Relaxed structures: Fm-3m ScAs(100) on Cmc21 Bi2GeO5(110)

6 cells of ScAs(100) on 2 of Bi2GeO5(110), with [001] along [001]; the film is strained by +1.2% and −2.1% in the plane and +0.4% along its normal. The learned potential PET-MAD placed the film on the substrate, for up to three pairs of terminations. DFT then relaxed up to 6 Å on each side of the interface, with the rest of the substrate held and the rest of the film rigid, and the same atoms of each slab alone.

The interface (30 As, 32 Bi, 16 Ge, 80 O and 30 Sc atoms), relaxed in r2SCAN+rVV10:
188
Lattice="5.356 0 0 0 16.603 0 0 0 48" pbc="T T F"
Bi 4.975 4.072 7.382
Bi 4.975 12.374 7.382
O 3.476 5.552 7.756
O 3.476 13.853 7.756
O 3.787 2.497 7.965
O 3.787 10.798 7.965
O 0.701 3.326 8.993
O 0.701 11.627 8.993
Ge 2.99 6.582 9.069
O 3.189 8.277 9.063
Ge 2.99 14.884 9.069
O 3.189 16.578 9.063
Bi 5.094 1.25 9.186
Bi 5.094 9.552 9.186
O 1.252 6.256 9.374
O 1.252 14.557 9.374
Bi 2.475 3.513 10.458
O 3.907 5.916 10.468
Bi 2.475 11.814 10.458
O 3.907 14.217 10.468
Ge 0.277 6.038 10.866
Ge 0.277 14.339 10.866
O 4.147 1.88 10.984
O 4.147 10.181 10.984
O 1.452 1.786 11.181
O 1.452 10.088 11.181
O 0.794 4.546 11.559
O 0.794 12.848 11.559
O 0.457 7.396 11.916
O 0.457 15.698 11.916
Bi 2.665 0.076 12.05
Bi 2.665 8.377 12.05
Bi 5.35 2.529 12.728
Bi 5.35 10.83 12.728
O 3.13 3.69 12.762
O 3.13 11.991 12.762
O 4.139 0.833 13.62
O 4.139 9.135 13.62
O 1.461 0.799 13.719
O 1.461 9.1 13.719
O 3.13 6.559 13.766
O 3.13 14.861 13.766
Ge 2.844 4.867 13.999
Ge 2.844 13.168 13.999
Bi 0.017 7.514 14.407
Bi 0.017 15.815 14.407
O 1.132 4.69 14.504
O 1.132 12.992 14.504
O 3.81 4.366 15.432
O 3.81 12.667 15.432
Bi 2.695 1.542 15.529
Bi 2.695 9.843 15.529
Ge 0.166 4.189 15.938
Ge 0.166 12.49 15.938
O 0.452 2.497 16.171
O 4.139 8.257 16.218
O 0.452 10.798 16.171
O 4.139 16.558 16.218
O 1.461 8.222 16.316
O 1.461 16.524 16.316
O 0.452 5.366 17.175
O 0.452 13.668 17.175
Bi 2.695 6.513 17.269
Bi 2.695 14.814 17.269
Bi 0.017 0.732 17.844
Bi 0.017 9.034 17.844
O 3.13 1.878 17.938
O 3.13 10.18 17.938
O 4.139 7.324 18.796
O 4.139 15.625 18.796
O 3.13 4.748 18.942
O 1.461 7.289 18.895
O 3.13 13.049 18.942
O 1.461 15.591 18.895
Ge 2.844 3.056 19.175
Ge 2.844 11.357 19.175
Bi 0.017 5.703 19.583
Bi 0.017 14.004 19.583
O 1.132 2.879 19.68
O 1.132 11.181 19.68
O 3.81 2.554 20.608
O 3.81 10.856 20.608
Bi 2.695 8.032 20.705
Bi 2.695 16.334 20.705
Ge 0.166 2.378 21.113
Ge 0.166 10.679 21.113
O 0.452 0.685 21.346
O 0.452 8.987 21.346
O 4.139 6.446 21.394
O 4.139 14.747 21.394
O 1.461 6.411 21.492
O 1.461 14.713 21.492
O 0.462 3.596 22.315
O 0.468 11.817 22.374
Bi 2.758 4.776 22.485
Bi 2.693 13.055 22.459
Bi 0.15 7.256 23.002
O 3.168 0.015 23.089
O 2.637 8.187 23.112
Bi 0 15.497 23.06
O 4.254 13.75 23.826
O 3.043 2.921 23.99
O 1.372 5.561 23.963
O 3.366 10.926 24.065
O 4.063 5.501 24.232
O 1.587 13.737 24.245
Ge 2.835 1.234 24.262
Ge 2.857 9.306 24.396
Bi 0.119 3.886 24.631
Bi 5.258 12.132 24.747
O 1.122 1.113 24.757
O 1.258 9.413 25.221
O 4.055 8.424 25.431
O 3.826 0.842 25.712
Ge 0.166 0.471 26.142
Bi 2.806 6.068 26.131
Bi 2.417 14.463 26.15
O 0.263 15.368 26.122
O 3.835 12.776 26.241
O 1.422 4.484 26.301
Ge 0.109 8.808 26.467
Bi 2.613 2.841 27.191
O 0.914 7.477 27.228
Bi 2.72 11.201 27.152
O 3.97 4.597 27.314
O 1.358 12.941 27.294
O 0.654 1.479 27.47
O 4.832 10.087 27.466
Sc 1.265 7.246 29.317
Sc 4.041 4.587 29.395
As 3.935 7.25 29.437
Sc 1.218 12.854 29.407
As 1.335 4.377 29.461
As 3.923 12.724 29.468
As 1.204 15.493 29.516
Sc 0.998 1.554 29.578
As 3.718 1.601 29.591
Sc 4.25 9.937 29.595
As 1.546 9.99 29.645
Sc 3.866 15.475 29.716
As 3.974 4.43 32.246
As 1.283 7.176 32.214
Sc 3.969 7.17 32.237
As 1.191 1.644 32.312
Sc 3.878 1.695 32.318
Sc 1.292 4.418 32.257
As 4.04 9.942 32.308
Sc 1.349 9.952 32.321
As 1.255 12.721 32.274
Sc 3.936 12.678 32.297
Sc 1.238 15.463 32.299
As 3.919 15.475 32.307
Sc 1.272 1.647 35.02
As 3.95 1.647 35.02
As 1.272 4.414 35.02
Sc 3.95 4.414 35.02
Sc 1.272 7.181 35.02
As 3.95 7.181 35.02
As 1.272 9.949 35.02
Sc 3.95 9.949 35.02
Sc 1.272 12.716 35.02
As 3.95 12.716 35.02
As 1.272 15.483 35.02
Sc 3.95 15.483 35.02
As 1.27 1.649 37.741
As 3.948 4.416 37.741
As 1.27 7.183 37.741
As 3.948 9.95 37.741
As 1.27 12.717 37.741
As 3.948 15.484 37.741
Sc 3.948 1.65 37.763
Sc 1.27 4.417 37.763
Sc 3.948 7.184 37.763
Sc 1.27 9.951 37.763
Sc 3.948 12.718 37.763
Sc 1.27 15.486 37.763
Sc 1.269 1.653 40.383
Sc 3.947 4.42 40.383
Sc 1.269 7.187 40.383
Sc 3.947 9.955 40.383
Sc 1.269 12.722 40.383
Sc 3.947 15.489 40.383
As 3.949 1.651 40.568
As 1.271 4.418 40.568
As 3.949 7.185 40.568
As 1.271 9.952 40.568
As 3.949 12.719 40.568
As 1.271 15.487 40.568

The strained slab of Fm-3m ScAs(100) alone (30 As and 30 Sc atoms), relaxed in r2SCAN+rVV10:
60
Lattice="5.356 0 0 0 16.603 0 0 0 25.6" pbc="T T F"
As 3.964 1.661 7.25
As 1.286 4.428 7.252
As 3.965 7.195 7.253
As 1.286 9.962 7.253
As 3.964 12.729 7.252
As 1.286 15.496 7.253
Sc 1.284 1.665 7.438
Sc 3.961 4.43 7.438
Sc 1.285 7.198 7.44
Sc 3.963 9.964 7.439
Sc 1.284 12.732 7.438
Sc 3.962 15.499 7.436
As 1.286 1.659 10.08
Sc 3.963 1.658 10.054
Sc 1.285 4.426 10.057
As 3.964 4.426 10.08
As 1.286 7.193 10.08
Sc 3.964 7.194 10.055
Sc 1.286 9.961 10.056
As 3.965 9.96 10.08
As 1.284 12.728 10.08
Sc 3.963 12.729 10.053
Sc 1.285 15.494 10.055
As 3.964 15.495 10.079
Sc 1.288 1.658 12.801
As 3.966 1.658 12.801
As 1.288 4.425 12.801
Sc 3.966 4.425 12.801
Sc 1.288 7.192 12.801
As 3.966 7.192 12.801
As 1.288 9.959 12.801
Sc 3.966 9.959 12.801
Sc 1.288 12.726 12.801
As 3.966 12.726 12.801
As 1.288 15.494 12.801
Sc 3.966 15.494 12.801
As 1.286 1.659 15.522
Sc 3.964 1.661 15.545
Sc 1.286 4.428 15.545
As 3.964 4.426 15.522
As 1.286 7.194 15.522
Sc 3.964 7.195 15.545
Sc 1.286 9.962 15.545
As 3.964 9.961 15.522
As 1.286 12.728 15.522
Sc 3.964 12.729 15.545
Sc 1.286 15.496 15.545
As 3.964 15.495 15.522
Sc 1.285 1.664 18.165
Sc 3.963 4.431 18.165
Sc 1.285 7.198 18.165
Sc 3.963 9.965 18.165
Sc 1.285 12.732 18.165
Sc 3.963 15.5 18.165
As 3.965 1.662 18.35
As 1.287 4.429 18.35
As 3.965 7.196 18.35
As 1.287 9.963 18.35
As 3.965 12.73 18.35
As 1.287 15.497 18.35
